Relaxed structures: R-3m Ba2NF(01-12) on P-3m1 Nd2O3(0001)

1 cell of Ba2NF(01-12) on 2 of Nd2O3(0001), with [2-1-10] along [11-20]; the film is strained by −3.4% and −4.4% in the plane and +3.1% along its normal. The learned potential PET-MAD placed the film on the substrate, for up to three pairs of terminations. DFT then relaxed up to 6 Å on each side of the interface, with the rest of the substrate held and the rest of the film rigid, and the same atoms of each slab alone.

The interface (14 Ba, 7 F, 7 N, 16 Nd and 24 O atoms), relaxed in r2SCAN+rVV10:
68
Lattice="3.8412 0 0 0 6.6531 0 0 0 61.44" pbc="T T F"
O 3.841 2.216 6.505
O 1.92 5.543 6.505
Nd 1.919 1.106 7.188
Nd 3.84 4.432 7.188
O 0.003 0.006 8.756
O 1.924 3.333 8.756
Nd 3.839 2.217 10.289
Nd 1.919 5.543 10.289
O 1.922 1.11 10.984
O 0.002 4.436 10.984
O 0 2.218 12.795
O 1.921 5.544 12.795
Nd 1.921 1.109 13.437
Nd 0 4.435 13.437
O 0 0 14.914
O 1.921 3.327 14.914
Nd 0 2.218 16.392
Nd 1.921 5.544 16.392
O 1.921 1.109 17.034
O 0 4.435 17.034
O 0 2.218 18.778
O 1.921 5.544 18.778
Nd 1.921 1.109 19.421
Nd 0 4.435 19.421
O 0 0 20.898
O 1.921 3.327 20.898
Nd 0 2.218 22.375
Nd 1.921 5.544 22.375
O 1.921 1.109 23.018
O 0 4.435 23.018
O 0.001 2.224 24.783
O 1.922 5.551 24.775
Nd 1.921 1.112 25.406
Nd 0.001 4.448 25.42
O 0.004 0.014 26.928
O 1.922 3.337 26.91
Nd 0.004 2.236 28.351
Nd 1.922 5.572 28.462
O 1.925 1.153 29.098
O 0.002 4.439 29.062
Ba 1.949 2.377 31.861
N 0.033 1.517 33.264
F 1.954 4.438 33.453
Ba 1.956 0.175 34.706
Ba 0.034 3.41 35.116
F 0.035 5.743 36.547
N 1.956 2.291 36.673
Ba 0.036 1.297 38.263
Ba 1.953 4.35 38.362
F 1.956 0.041 39.989
N 0.035 3.368 39.991
Ba 1.956 2.383 41.616
Ba 0.033 5.436 41.716
F 0.035 1.127 43.342
N 1.956 4.454 43.344
Ba 0.036 3.47 44.969
Ba 1.953 6.522 45.069
F 1.956 2.213 46.696
N 0.035 5.54 46.698
Ba 1.956 4.556 48.323
Ba 0.033 0.955 48.422
N 1.967 6.581 49.993
F 0.038 3.155 50.144
Ba 0.041 5.498 51.532
Ba 1.954 2.03 52.034
F 1.966 4.401 53.256
N 0.03 0.688 53.457
Ba 1.961 6.445 54.819

The strained slab of R-3m Ba2NF(01-12) alone (14 Ba, 7 F and 7 N atoms), relaxed in r2SCAN+rVV10:
28
Lattice="3.8412 0 0 0 6.6531 0 0 0 36" pbc="T T F"
Ba 1.959 2.474 6.534
N 0.045 1.618 7.915
F 1.96 4.503 8.094
Ba 1.96 0.245 9.367
Ba 0.04 3.472 9.781
F 0.042 5.809 11.192
N 1.959 2.334 11.325
Ba 0.04 1.341 12.919
Ba 1.958 4.394 13.019
F 1.961 0.085 14.645
N 0.04 3.412 14.647
Ba 1.961 2.428 16.272
Ba 0.037 5.48 16.372
F 0.04 1.171 17.999
N 1.96 4.498 18
Ba 0.04 3.514 19.626
Ba 1.958 6.566 19.726
F 1.961 2.257 21.352
N 0.04 5.584 21.354
Ba 1.961 4.6 22.979
Ba 0.037 0.999 23.079
N 1.971 6.625 24.649
F 0.043 3.199 24.8
Ba 0.046 5.542 26.188
Ba 1.959 2.074 26.69
F 1.971 4.445 27.912
N 0.034 0.732 28.113
Ba 1.966 6.489 29.476
